Relaxed surfaces of YAg2Zn3 (P6/mmm)

Miller indices refer to the conventional cell with roughly a = 5.3 Å, c = 4.5 Å. A slab's termination, or an adsorbate's site, needn't be the most stable one. Unless it was free, the lattice is the bulk crystal's, which may come from another functional.

A (0001) slab (4 Ag, 2 Y and 6 Zn atoms), relaxed in r2SCAN with the first 6 atoms held:
12
Lattice="5.2935 0 0 -2.6468 4.5843 0 0 0 21.9432" pbc="T T F"
Zn 2.647 0 9.864
Zn -1.323 2.292 9.864
Zn 1.323 2.292 9.864
Y 0 0 12.079
Ag 2.647 1.528 12.079
Ag 0 3.056 12.079
Ag 2.647 1.528 7.588
Ag 0 3.056 7.588
Y 0 0 8.167
Zn 2.647 0 14.321
Zn -1.323 2.292 14.321
Zn 1.323 2.292 14.321

A (0001) slab with O added as an adsorbate (12 Ag, 1 O, 6 Y and 18 Zn atoms), relaxed in r2SCAN with the first 18 atoms held:
37
Lattice="0 9.1686 0 -7.9403 4.5843 0 0 0 21.9432" pbc="T T F"
Zn -3.97 2.292 6.372
Zn -1.323 2.292 6.372
Zn -5.294 4.584 6.372
Zn 0 4.584 6.372
Zn -6.617 6.876 6.372
Zn -3.97 6.876 6.372
Zn -1.323 6.876 6.372
Zn -2.647 9.169 6.372
Zn -6.617 11.461 6.372
Y 0 0 8.614
Ag -2.647 1.528 8.614
Ag -5.294 3.056 8.614
Ag 0 3.056 8.614
Y -2.647 4.584 8.614
Ag -5.294 6.112 8.614
Ag 0 6.112 8.614
Ag -2.647 7.641 8.614
Y -5.294 9.169 8.614
Zn -1.314 2.254 10.838
Zn -5.331 4.574 10.838
Zn -1.361 6.812 10.815
Zn -6.613 6.882 10.793
Zn -2.66 9.139 10.823
Zn -6.636 11.435 10.823
Zn -3.972 11.458 10.795
Zn -0.018 4.535 10.864
Zn -4.004 6.836 10.864
Y -2.656 4.568 12.477
Y -5.297 9.162 12.509
Y -7.938 4.589 12.794
Ag -0.016 6.07 13.102
Ag -2.675 7.605 13.102
Ag -2.738 10.653 13.081
Ag -5.286 12.124 13.081
Ag -0.075 3.113 13.169
Ag -5.207 6.076 13.169
O -7.189 5.885 14.125
